Relaxed point defects in Al2GeMgN4 (Pmn21)

Each is one defect in a periodic cell, named by the atoms that it adds and removes. Nearby atoms may have rearranged, and its site needn't be the most stable one. Unless it was free, the lattice is the bulk crystal's, which may come from another functional.

Ge in place of one N atom (Al16Ge9Mg8N31, charge +4, atomic moments summing to 0.7 μB), loosely relaxed in r2SCAN+rVV10:
64
Lattice="6.3817 5.4366 -5.0698 6.3817 -5.4366 -5.0698 -6.3817 5.4366 -5.0698" pbc="T T T"
N 6.391 4.402 -13.316
Al 7.95 3.567 -12.658
Al 4.781 3.665 -12.66
Ge 3.205 6.428 -12.666
Al 1.352 1.793 -11.152
N 9.561 1.073 -10.781
N 1.492 3.61 -10.822
N 4.867 3.578 -10.782
N 7.862 3.56 -10.788
N 3.185 6.543 -10.803
N 1.476 9.017 -10.763
N 3.095 1.117 -10.663
N 6.383 0.852 -10.59
Al 4.856 1.819 -10.209
Mg 3.208 4.627 -10.207
Al 7.973 1.811 -10.122
Ge 6.382 4.43 -10.13
Ge -0.009 4.495 -10.113
Al 1.58 7.257 -10.139
Ge -0.006 9.903 -10.126
Ge 2.527 2.163 -8.996
N 4.434 1.866 -8.276
N 8.089 1.86 -8.252
N 6.352 4.239 -8.265
N 1.673 7.272 -8.261
N 6.369 -1.026 -8.223
N -1.662 1.869 -8.247
N 0.001 4.39 -8.228
N -1.711 7.321 -8.193
N 9.607 -0.825 -8.079
N 3.218 -1.005 -8.025
N 3.198 4.595 -8.044
Al 8.013 -1.647 -7.659
Al 4.835 -1.878 -7.558
Mg -0.039 0.874 -7.554
Mg 6.371 0.946 -7.629
Al -1.58 3.606 -7.562
Al 7.963 3.587 -7.554
Ge -3.131 6.35 -7.637
Mg -0.013 6.377 -7.625
Ge 3.178 6.46 -7.576
Al 4.756 3.629 -7.536
Al 1.569 3.956 -7.422
Ge 3.26 0.647 -7.296
N 6.284 -4.628 -5.661
N 4.917 -1.875 -5.687
N 4.882 3.539 -5.689
N -1.489 3.598 -5.699
N 1.497 3.556 -5.632
N 6.362 0.867 -5.532
N 3.186 0.995 -5.507
N 0.01 0.861 -5.443
Al 4.786 -3.634 -5.059
Al -1.621 1.845 -5.073
Mg -3.214 4.495 -5.061
Mg 3.235 4.561 -5.073
Mg 3.186 -1.041 -4.987
Al 1.562 1.808 -4.954
Al 4.824 1.819 -5.003
Ge -0.037 4.485 -5.012
N -1.73 1.868 -3.211
N 1.644 1.851 -2.962
N 3.19 -0.879 -2.912
Mg -0.174 0.744 -2.783

Ge in place of one N atom (Al16Ge9Mg8N31, charge -2, atomic moments summing to 0.6 μB), loosely relaxed in r2SCAN+rVV10:
64
Lattice="6.3817 5.4366 -5.0698 6.3817 -5.4366 -5.0698 -6.3817 5.4366 -5.0698" pbc="T T T"
N 6.381 4.323 -13.452
Al 4.797 3.64 -12.699
Al 7.965 3.64 -12.699
Ge 3.221 6.445 -12.648
N 4.755 3.437 -10.88
N 8.008 3.437 -10.88
N 3.19 1.043 -10.771
N 9.574 1.043 -10.771
N 1.499 3.665 -10.777
N 3.092 6.555 -10.782
N 1.528 9.022 -10.766
N 6.382 0.822 -10.59
Al 1.636 1.893 -10.202
Mg 3.262 4.588 -10.185
Al 4.801 1.794 -10.107
Al 7.962 1.794 -10.107
Ge 0 4.532 -10.11
Al 1.539 7.278 -10.127
Ge 6.381 4.043 -9.99
N -1.758 1.956 -8.341
N 1.757 1.956 -8.341
N -1.675 7.293 -8.269
N 1.674 7.293 -8.269
N 6.381 -1.049 -8.242
N 4.668 1.873 -8.234
N 8.095 1.873 -8.233
N -0.001 4.41 -8.232
N 3.17 -0.804 -8.069
N 9.592 -0.804 -8.07
Mg 0 0.926 -8.091
N 3.202 4.604 -8.082
N 6.381 4.401 -7.962
Mg 6.381 0.95 -7.658
Al 4.751 -1.73 -7.566
Al 8.011 -1.73 -7.566
Ge 3.16 1.008 -7.578
Al 4.768 3.629 -7.565
Al 7.995 3.63 -7.565
Al -1.613 3.656 -7.603
Al 1.612 3.656 -7.603
Ge -3.15 6.414 -7.563
Mg 0 6.371 -7.589
Ge 3.149 6.414 -7.563
N 4.882 -1.771 -5.707
Ge 0.001 0.737 -5.678
N 3.29 1.119 -5.712
N 4.853 3.585 -5.696
N -1.551 3.663 -5.715
N 1.551 3.663 -5.715
N 6.382 0.895 -5.557
N 6.382 -4.488 -5.489
Ge 6.382 4.497 -5.182
Al 4.745 -3.543 -5.132
Mg 3.119 -0.848 -5.115
Al 4.842 1.842 -5.058
Ge 0 4.458 -5.057
Mg -3.224 4.584 -5.064
Mg 3.224 4.583 -5.065
Al -1.779 1.942 -4.988
Al 1.778 1.941 -4.988
N -1.795 1.967 -3.101
N 1.795 1.967 -3.1
N 3.179 -0.832 -3.013
Mg 0 0.979 -2.76

Ge in place of one Al atom (Al15Ge9Mg8N32, charge -1), loosely relaxed in r2SCAN+rVV10:
64
Lattice="6.3817 5.4366 -5.0698 6.3817 -5.4366 -5.0698 -6.3817 5.4366 -5.0698" pbc="T T T"
N 6.383 4.394 -13.347
Al 4.797 3.627 -12.685
Al 7.983 3.639 -12.698
Ge 3.207 6.394 -12.681
N 3.329 1.082 -10.783
N 9.405 1.155 -10.795
N 1.577 3.626 -10.788
N 4.904 3.61 -10.801
N 7.851 3.61 -10.818
N 3.207 6.527 -10.805
N 1.464 9.024 -10.798
N 6.375 0.884 -10.602
Ge 6.386 4.524 -10.151
Ge 1.584 1.705 -10.103
Al 4.843 1.858 -10.116
Al 7.894 1.869 -10.121
Ge 0.043 4.435 -10.114
Mg 3.233 4.573 -10.131
Al 1.592 7.261 -10.148
N -1.692 1.877 -8.272
N 6.404 4.36 -8.295
N 1.707 7.317 -8.28
N 6.404 -1.049 -8.234
N 4.722 1.876 -8.242
N 8.09 1.873 -8.243
N 0.036 4.359 -8.233
N -1.679 7.279 -8.228
N 9.601 -0.859 -8.113
N 3.209 -0.845 -8.068
N 1.808 1.931 -8.123
N 3.222 4.612 -8.041
Mg 0.042 0.937 -7.679
Al 4.797 -1.803 -7.602
Al 8.018 -1.809 -7.606
Mg 6.402 0.915 -7.597
Al -1.577 3.625 -7.595
Al 4.812 3.642 -7.554
Al 7.982 3.631 -7.598
Mg 0.031 6.343 -7.626
Ge -3.169 6.388 -7.581
Ge 3.203 6.437 -7.572
Ge 3.259 0.963 -7.536
Al 1.654 3.67 -7.544
N 5.576 5.887 -5.885
N 4.92 -1.878 -5.718
N 3.19 0.984 -5.66
N 4.866 3.354 -5.712
N -1.467 3.614 -5.72
N 1.534 3.613 -5.669
N 6.405 0.813 -5.513
N 0.01 0.914 -5.548
Mg 3.305 4.598 -5.168
Al 4.679 -3.655 -5.102
Mg 3.193 -0.964 -5.084
Al 1.616 1.831 -5.055
Al -1.586 1.859 -5.085
Ge 6.273 4.428 -5.108
Mg -3.208 4.549 -5.096
Al 4.795 1.699 -5.021
Ge 0.025 4.507 -5.042
N -1.723 1.914 -3.229
N 1.709 1.85 -3.155
N 3.206 -0.872 -2.986
Mg -0.054 0.891 -2.58

Al in place of one Mg atom (Al41Ge20Mg19N80, charge +1), relaxed in r2SCAN+rVV10:
160
Lattice="-12.7635 0 0 -6.3817 -5.4366 10.1395 -6.3817 10.8732 5.0698" pbc="T T T"
N -12.763 -0.933 1.925
N -14.348 1.789 1.925
N -11.178 1.788 1.925
N -8.128 1.86 1.88
N -4.635 1.86 1.879
N -9.576 -0.875 2.065
N -3.187 -0.874 2.065
Al -12.763 0.892 2.513
Mg -6.381 0.917 2.489
Al -14.348 3.621 2.54
Al -11.178 3.621 2.54
Al -7.991 3.616 2.54
Al -4.771 3.617 2.54
Ge -9.586 0.93 2.553
Ge -3.177 0.931 2.553
N -14.252 -1.86 4.416
N -11.276 -1.86 4.417
N -7.869 -1.858 4.421
N -4.895 -1.858 4.421
N -15.949 1.061 4.421
N -9.579 1.061 4.42
N -14.248 3.576 4.414
N -11.279 3.576 4.414
N -7.871 3.573 4.417
N -4.892 3.574 4.416
N -15.957 6.5 4.425
N -9.57 6.5 4.424
N -17.664 9.016 4.434
N -14.249 9.011 4.421
N -11.277 9.011 4.42
N -7.862 9.016 4.435
N -12.764 0.864 4.459
N -6.382 0.873 4.598
N -12.763 6.306 4.605
N -6.382 6.299 4.6
Mg -15.959 -0.913 5.046
Mg -9.568 -0.913 5.047
Mg -15.956 4.532 5.037
Mg -9.571 4.531 5.037
Mg -15.948 9.962 5.03
Mg -9.578 9.963 5.03
Ge -12.764 -0.963 5.066
Ge -6.382 -0.95 5.082
Al -14.361 1.827 5.061
Al -11.167 1.827 5.061
Al -7.972 1.819 5.072
Al -4.793 1.819 5.072
Ge -12.764 4.49 5.085
Ge -6.382 4.479 5.08
Al -17.56 7.249 5.071
Al -7.967 7.249 5.071
Al -14.355 7.254 5.074
Al -11.172 7.253 5.074
Ge -12.763 9.919 5.082
Ge -6.381 9.936 5.065
N -12.764 -1.038 6.937
N -14.449 1.854 6.936
N -11.077 1.854 6.936
N -14.465 -3.576 6.959
N -11.061 -3.576 6.959
N -8.088 -3.574 6.955
N -4.675 -3.574 6.954
N -6.382 -1.064 6.963
N -17.434 1.86 6.951
N -8.093 1.86 6.951
N -12.763 4.374 6.957
N -6.381 4.364 6.956
N -17.458 7.311 6.954
N -14.471 7.299 6.956
N -11.055 7.299 6.955
N -8.069 7.311 6.954
N -12.763 9.814 6.959
N -15.954 -0.87 7.143
N -9.572 -0.871 7.143
N -15.956 4.572 7.137
N -9.571 4.571 7.137
Al -17.545 -1.819 7.612
Al -14.363 -1.815 7.602
Al -11.164 -1.815 7.602
Al -7.982 -1.82 7.613
Mg -12.763 0.914 7.61
Mg -6.382 0.911 7.568
Ge -15.947 0.952 7.61
Ge -9.579 0.952 7.61
Al -17.543 3.618 7.608
Al -14.363 3.619 7.605
Al -11.163 3.619 7.605
Al -7.984 3.617 7.608
Mg -19.145 6.329 7.575
Mg -12.763 6.345 7.576
Ge -15.96 6.394 7.617
Ge -9.566 6.394 7.617
Al -17.536 9.059 7.613
Al -14.358 9.053 7.61
Al -11.168 9.053 7.61
Al -7.991 9.06 7.612
N -15.965 -4.37 9.504
N -9.562 -4.37 9.504
N -17.657 -1.867 9.502
N -14.248 -1.86 9.482
N -11.28 -1.859 9.482
N -7.871 -1.867 9.503
N -15.95 1.068 9.487
N -9.577 1.068 9.486
N -20.634 3.575 9.489
N -17.657 3.576 9.489
N -14.252 3.57 9.486
N -11.276 3.571 9.486
N -15.958 6.504 9.494
N -9.569 6.503 9.494
N -6.382 -4.568 9.645
N -12.764 -4.562 9.687
N -19.146 0.866 9.672
N -12.764 0.866 9.692
N -19.145 6.304 9.677
N -12.764 6.304 9.682
Al -17.571 -3.627 10.129
Al -14.36 -3.616 10.136
Al -11.167 -3.616 10.136
Al -7.956 -3.627 10.129
Mg -15.95 -0.901 10.096
Mg -9.577 -0.901 10.096
Al -20.737 1.818 10.14
Al -17.554 1.818 10.14
Mg -15.953 4.529 10.107
Ge -12.764 4.478 10.148
Mg -9.574 4.529 10.107
Al -20.734 7.249 10.146
Al -17.557 7.249 10.147
Al -14.355 7.256 10.142
Al -11.172 7.256 10.141
Ge -12.764 -0.958 10.156
Ge -19.146 -0.95 10.151
Al -14.355 1.818 10.151
Al -11.172 1.818 10.151
Ge -19.146 4.48 10.152
N -19.145 -1.063 12.028
N -12.763 -1.087 12.032
N -20.849 1.857 12.021
N -17.441 1.857 12.021
N -14.47 1.85 12.033
N -11.056 1.851 12.033
N -19.145 4.369 12.03
N -12.763 4.36 12.029
N -15.967 -0.888 12.202
N -9.559 -0.887 12.202
N -22.337 4.567 12.217
N -15.952 4.567 12.217
Mg -19.145 0.912 12.641
Mg -12.763 0.893 12.638
Mg -19.145 6.338 12.647
Mg -12.763 6.339 12.611
Ge -22.328 0.946 12.687
Ge -15.961 0.945 12.687
Al -20.744 3.615 12.679
Al -17.544 3.615 12.678
Al -14.364 3.612 12.682
Al -11.161 3.612 12.681
Ge -22.338 6.39 12.688
Ge -15.952 6.39 12.688

Ge in place of one Al atom (Al39Ge21Mg20N80, charge +1), relaxed in r2SCAN+rVV10:
160
Lattice="-12.7635 0 0 -6.3817 -5.4366 10.1395 -6.3817 10.8732 5.0698" pbc="T T T"
N -14.462 1.861 1.884
N -11.067 1.861 1.883
N -8.094 1.863 1.883
N -4.676 1.861 1.884
N -9.573 -0.87 2.064
N -3.189 -0.868 2.073
Mg -12.785 0.9 2.535
Mg -6.377 0.909 2.504
Ge -3.192 0.952 2.549
Al -14.368 3.619 2.546
Al -7.983 3.625 2.543
Al -4.78 3.62 2.538
Ge -9.551 0.935 2.556
Al -11.161 3.648 2.553
N -14.25 -1.858 4.424
N -11.276 -1.857 4.423
N -7.872 -1.855 4.422
N -4.895 -1.856 4.426
N -15.956 1.071 4.424
N -9.581 1.07 4.418
N -14.249 3.577 4.421
N -11.276 3.573 4.419
N -7.873 3.579 4.419
N -4.897 3.58 4.418
N -15.952 6.502 4.423
N -9.571 6.505 4.426
N -17.652 9.013 4.418
N -14.246 9.01 4.418
N -11.275 9.014 4.423
N -7.865 9.025 4.421
N -12.764 0.872 4.614
N -6.387 0.873 4.606
N -12.759 6.305 4.608
N -6.382 6.31 4.604
Mg -15.952 -0.9 5.034
Mg -9.575 -0.906 5.045
Mg -15.955 4.53 5.038
Mg -9.571 4.535 5.045
Mg -15.945 9.934 5.039
Mg -9.576 9.967 5.04
Ge -12.763 -0.953 5.088
Ge -6.384 -0.948 5.08
Al -14.357 1.822 5.08
Al -11.177 1.821 5.087
Al -7.974 1.825 5.076
Al -4.795 1.824 5.074
Ge -12.765 4.486 5.086
Ge -6.383 4.487 5.082
Al -17.553 7.247 5.074
Al -14.351 7.25 5.076
Al -11.172 7.256 5.079
Al -7.97 7.256 5.075
Ge -12.762 9.917 5.084
Ge -6.373 9.894 5.089
N -14.47 -3.577 6.962
N -11.06 -3.575 6.956
N -8.089 -3.572 6.955
N -4.682 -3.576 6.956
N -12.765 -1.065 6.963
N -6.381 -1.063 6.963
N -17.442 1.863 6.954
N -14.467 1.861 6.958
N -11.06 1.861 6.96
N -8.089 1.862 6.954
N -12.762 4.37 6.961
N -6.382 4.372 6.958
N -17.441 7.3 6.954
N -14.466 7.298 6.956
N -11.059 7.298 6.961
N -8.083 7.302 6.957
N -19.141 9.819 6.96
N -12.763 9.812 6.962
N -15.955 -0.868 7.144
N -9.574 -0.868 7.144
N -15.953 4.569 7.14
N -9.573 4.569 7.145
Al -17.541 -1.813 7.575
Al -14.364 -1.815 7.609
Al -11.164 -1.818 7.61
Al -7.986 -1.815 7.603
Mg -12.764 0.908 7.575
Mg -6.383 0.914 7.564
Ge -15.956 0.96 7.616
Ge -9.572 0.955 7.621
Al -17.544 3.622 7.608
Al -14.365 3.62 7.61
Al -11.162 3.619 7.613
Al -7.981 3.62 7.608
Mg -19.145 6.342 7.573
Mg -12.764 6.341 7.575
Ge -15.954 6.389 7.617
Ge -9.57 6.391 7.619
Al -17.544 9.051 7.615
Al -14.358 9.05 7.611
Al -11.162 9.056 7.612
Al -7.984 9.055 7.613
N -15.966 -4.377 9.493
N -9.571 -4.372 9.493
N -17.653 -1.866 9.488
N -14.256 -1.862 9.491
N -11.28 -1.861 9.49
N -7.864 -1.86 9.488
N -15.955 1.069 9.493
N -9.57 1.066 9.496
N -20.629 3.574 9.489
N -17.658 3.577 9.489
N -14.252 3.577 9.491
N -11.276 3.577 9.493
N -15.956 6.505 9.494
N -9.572 6.504 9.5
N -12.77 -4.568 9.674
N -6.374 -4.561 9.658
N -19.138 0.864 9.669
N -12.764 0.868 9.677
N -19.146 6.307 9.678
N -12.766 6.307 9.683
Ge -17.558 -3.62 10.144
Al -11.175 -3.617 10.144
Mg -15.934 -0.882 10.11
Mg -9.58 -0.902 10.105
Al -20.735 1.82 10.144
Al -17.551 1.825 10.145
Al -14.352 1.821 10.145
Al -11.172 1.819 10.145
Mg -15.955 4.533 10.104
Ge -12.764 4.481 10.149
Mg -9.569 4.526 10.098
Al -20.732 7.256 10.142
Al -17.556 7.255 10.144
Al -14.358 7.258 10.141
Al -11.176 7.256 10.134
Al -14.335 -3.607 10.15
Al -7.995 -3.603 10.15
Ge -12.763 -0.951 10.154
Ge -19.168 -0.937 10.162
Ge -19.144 4.484 10.151
N -19.143 -1.068 12.028
N -12.766 -1.068 12.029
N -20.845 1.859 12.024
N -17.442 1.861 12.025
N -14.467 1.861 12.027
N -11.058 1.859 12.026
N -19.143 4.372 12.029
N -12.762 4.369 12.03
N -15.958 -0.868 12.205
N -9.57 -0.87 12.208
N -22.333 4.566 12.213
N -15.954 4.568 12.21
Mg -19.144 0.913 12.649
Mg -12.762 0.905 12.641
Mg -19.141 6.34 12.638
Mg -12.774 6.338 12.596
Ge -22.34 6.383 12.649
Ge -22.333 0.953 12.686
Ge -15.954 0.96 12.689
Al -20.737 3.615 12.677
Al -17.544 3.62 12.68
Al -14.365 3.62 12.675
Al -11.164 3.613 12.672
Ge -15.957 6.389 12.682

Al in place of one Ge atom (Al41Ge19Mg20N80, charge -1), relaxed in r2SCAN+rVV10:
160
Lattice="-12.7635 0 0 -6.3817 -5.4366 10.1395 -6.3817 10.8732 5.0698" pbc="T T T"
N -14.472 1.855 1.892
N -11.054 1.855 1.892
N -8.083 1.859 1.888
N -4.681 1.86 1.888
N -9.572 -0.873 2.073
N -3.192 -0.872 2.073
Mg -12.763 0.915 2.495
Mg -6.381 0.906 2.503
Ge -9.573 0.954 2.549
Ge -3.19 0.954 2.549
Al -14.339 3.627 2.528
Al -11.187 3.627 2.527
Al -7.986 3.618 2.541
Al -4.777 3.619 2.54
N -14.252 -1.859 4.423
N -11.276 -1.859 4.423
N -7.867 -1.862 4.417
N -4.897 -1.861 4.417
N -15.958 1.062 4.429
N -9.57 1.061 4.429
N -14.257 3.571 4.425
N -11.27 3.571 4.425
N -7.868 3.572 4.424
N -4.896 3.573 4.424
N -15.956 6.504 4.427
N -9.572 6.504 4.427
N -17.66 9.011 4.423
N -14.251 9.014 4.423
N -11.276 9.014 4.422
N -7.867 9.011 4.424
N -12.764 0.87 4.607
N -6.382 0.868 4.601
N -12.764 6.306 4.598
N -6.382 6.304 4.608
Mg -15.96 -0.908 5.043
Mg -9.567 -0.908 5.043
Mg -15.953 4.529 5.03
Mg -9.574 4.528 5.03
Mg -15.957 9.967 5.04
Mg -9.57 9.967 5.04
Ge -12.764 -0.95 5.085
Ge -6.382 -0.953 5.09
Al -14.357 1.819 5.076
Al -11.17 1.819 5.076
Al -7.969 1.814 5.081
Al -4.796 1.814 5.081
Ge -12.764 4.48 5.068
Ge -6.382 4.481 5.085
Al -17.555 7.254 5.075
Al -14.35 7.252 5.068
Al -11.177 7.252 5.068
Al -7.972 7.254 5.075
Ge -12.763 9.922 5.081
Ge -6.381 9.927 5.085
N -14.469 -3.573 6.96
N -11.058 -3.573 6.959
N -8.086 -3.576 6.953
N -4.677 -3.576 6.953
N -12.763 -1.065 6.963
N -6.382 -1.068 6.957
N -17.446 1.86 6.96
N -14.468 1.86 6.959
N -11.059 1.86 6.958
N -8.08 1.86 6.96
N -12.763 4.373 6.955
N -6.382 4.373 6.963
N -17.442 7.297 6.957
N -14.467 7.298 6.953
N -11.059 7.298 6.952
N -8.085 7.298 6.957
N -19.145 9.806 6.965
N -12.763 9.808 6.957
N -15.955 -0.867 7.139
N -9.571 -0.867 7.139
N -15.956 4.568 7.138
N -9.57 4.568 7.138
Al -17.55 -1.82 7.648
Al -14.37 -1.813 7.615
Al -11.156 -1.813 7.615
Al -7.976 -1.82 7.648
Mg -12.763 0.907 7.575
Mg -6.381 0.893 7.624
Ge -15.957 0.952 7.624
Ge -9.569 0.952 7.624
Al -17.545 3.616 7.616
Al -14.363 3.619 7.605
Al -11.163 3.619 7.605
Al -7.981 3.616 7.616
Mg -19.145 6.343 7.576
Mg -12.763 6.342 7.567
Ge -15.953 6.389 7.616
Ge -9.573 6.389 7.616
Al -17.544 9.056 7.612
Al -14.362 9.056 7.609
Al -11.164 9.056 7.609
Al -7.983 9.056 7.612
N -15.952 -4.382 9.5
N -9.576 -4.382 9.501
N -17.656 -1.863 9.495
N -14.254 -1.857 9.495
N -11.274 -1.856 9.495
N -7.872 -1.863 9.495
N -15.956 1.074 9.499
N -9.572 1.074 9.499
N -20.639 3.589 9.496
N -17.652 3.59 9.495
N -14.25 3.58 9.489
N -11.278 3.58 9.489
N -15.953 6.505 9.494
N -9.573 6.505 9.494
N -12.764 -4.564 9.677
N -6.382 -4.57 9.683
N -19.146 0.881 9.699
N -12.764 0.871 9.679
N -19.145 6.313 9.679
N -12.764 6.309 9.672
Al -17.556 -3.588 10.141
Al -14.359 -3.616 10.146
Al -11.169 -3.615 10.146
Al -7.972 -3.588 10.141
Mg -15.984 -0.91 10.106
Mg -9.543 -0.91 10.107
Al -20.71 1.811 10.141
Al -17.582 1.811 10.141
Al -14.357 1.82 10.144
Al -11.171 1.82 10.144
Mg -15.953 4.532 10.111
Mg -9.575 4.532 10.111
Al -20.737 7.258 10.149
Al -17.553 7.258 10.149
Al -14.353 7.259 10.148
Al -11.174 7.259 10.147
Al -19.146 -0.955 10.157
Ge -12.765 -0.954 10.154
Ge -19.146 4.486 10.153
Ge -12.764 4.488 10.152
N -19.145 -1.072 12.039
N -12.763 -1.066 12.033
N -20.855 1.869 12.03
N -17.435 1.869 12.03
N -14.462 1.864 12.027
N -11.064 1.864 12.026
N -19.145 4.377 12.033
N -12.763 4.378 12.031
N -15.951 -0.868 12.219
N -9.575 -0.867 12.219
N -22.338 4.569 12.213
N -15.951 4.569 12.213
Mg -19.145 0.879 12.601
Mg -12.763 0.905 12.643
Mg -19.145 6.348 12.644
Ge -22.335 0.954 12.684
Ge -15.955 0.953 12.684
Al -20.746 3.619 12.679
Al -17.543 3.618 12.679
Al -14.362 3.619 12.682
Al -11.163 3.619 12.682
Ge -22.34 6.392 12.694
Ge -15.95 6.392 12.695
Mg -12.763 6.354 12.655
